Relaxed surfaces of Ru7B3 (P63mc)

Miller indices refer to the conventional cell with roughly a = 7.4 Å, c = 4.7 Å. A slab's termination, or an adsorbate's site, needn't be the most stable one. Unless it was free, the lattice is the bulk crystal's, which may come from another functional.

A (11-20) slab (36 B and 84 Ru atoms), relaxed in PBEsol:
120
Lattice="4.6871 0 0 0 25.715 0 0 0 25.5549" pbc="T T F"
B 1.237 15.286 7.341
Ru 3.113 14.461 7.431
Ru 2.391 17.134 7.373
Ru 4.641 18.779 7.365
Ru 2.295 19.794 7.359
Ru 0.062 21.448 7.376
B 3.6 23.293 7.351
Ru 0.794 24.126 7.448
Ru 4.622 16.289 8.57
Ru 2.297 22.284 8.574
Ru 3.247 25.005 8.645
Ru 0.879 13.582 8.651
Ru 0.823 0.895 8.756
Ru 4.56 3.484 8.801
Ru 2.202 9.375 8.799
Ru 3.14 11.958 8.751
B 1.238 18.02 8.801
B 3.591 20.546 8.791
B 1.223 5.089 8.862
B 3.564 7.778 8.859
B 3.401 1.398 8.98
B 1.033 11.468 8.965
B 3.565 13.995 9.343
B 1.252 24.577 9.358
Ru 2.205 3.027 9.571
Ru 3.094 5.672 9.572
Ru 0.744 7.193 9.572
Ru 4.534 9.84 9.562
Ru 2.317 15.775 9.577
Ru 3.22 18.509 9.552
Ru 0.887 20.07 9.55
Ru 4.677 22.796 9.584
Ru 2.336 0.597 10.877
B 3.616 4.006 10.873
Ru 0.817 4.911 10.943
Ru 3.153 7.952 10.941
B 1.262 8.863 10.865
Ru 4.647 12.261 10.868
Ru 0.027 14.965 10.92
B 3.603 16.826 10.917
Ru 0.838 17.716 10.914
Ru 3.192 20.863 10.913
B 1.269 21.742 10.926
Ru 2.392 23.608 10.924
Ru 0.02 2.115 10.967
Ru 2.346 10.745 10.969
Ru 2.309 13.363 10.953
Ru 4.684 25.213 10.962
Ru 2.348 2.954 12.275
Ru 3.167 5.658 12.266
Ru 0.836 7.227 12.278
Ru 4.669 9.919 12.258
Ru 2.34 15.787 12.294
Ru 3.22 18.491 12.282
Ru 0.859 20.055 12.272
Ru 0.012 22.774 12.311
B 3.583 1.227 12.538
B 1.214 11.641 12.52
B 3.593 14.075 12.515
B 1.268 24.492 12.535
B 1.25 5.211 13.039
B 3.558 7.645 13.035
B 1.24 18.059 13.017
B 3.612 20.51 13.02
Ru 2.355 22.227 13.244
Ru 0.877 0.795 13.273
Ru 4.683 3.5 13.261
Ru 2.326 9.367 13.297
Ru 3.179 12.059 13.277
Ru 0.823 13.628 13.289
Ru 0.004 16.332 13.28
Ru 3.203 24.946 13.283
Ru 3.182 1.571 14.641
B 1.259 2.46 14.638
Ru 2.37 4.322 14.635
Ru 4.653 5.923 14.602
Ru 0.003 8.542 14.586
Ru 0.81 11.334 14.614
Ru 3.161 14.375 14.612
Ru 2.363 17.172 14.588
Ru 2.34 19.788 14.593
Ru 0.049 21.393 14.631
B 3.612 23.259 14.629
Ru 0.849 24.139 14.642
Ru 2.303 7.025 14.687
B 3.606 10.424 14.69
B 1.272 15.28 14.682
Ru 4.68 18.689 14.678
Ru 0.876 0.778 16.003
Ru 4.661 3.511 15.978
Ru 2.19 9.447 15.993
Ru 3.088 12.093 15.983
Ru 0.75 13.615 15.983
Ru 4.549 16.259 15.984
Ru 2.333 22.205 15.971
Ru 3.23 24.932 16.005
B 1.222 5.291 16.212
B 3.595 20.425 16.197
B 3.376 7.818 16.59
B 1.057 17.889 16.575
B 1.221 11.508 16.696
B 3.567 14.197 16.693
B 3.582 1.266 16.754
Ru 0.796 7.328 16.804
Ru 4.545 9.912 16.755
Ru 2.216 15.802 16.754
Ru 3.167 18.392 16.799
B 1.247 24.456 16.764
Ru 3.222 5.705 16.904
Ru 0.903 19.996 16.91
Ru 2.279 2.997 16.985
Ru 4.641 22.717 16.981
Ru 0.769 4.825 18.124
Ru 3.138 20.876 18.107
Ru 2.297 0.507 18.19
Ru 0.048 2.152 18.182
B 3.58 4 18.213
B 1.257 21.708 18.204
Ru 2.406 23.553 18.179
Ru 4.639 25.207 18.196
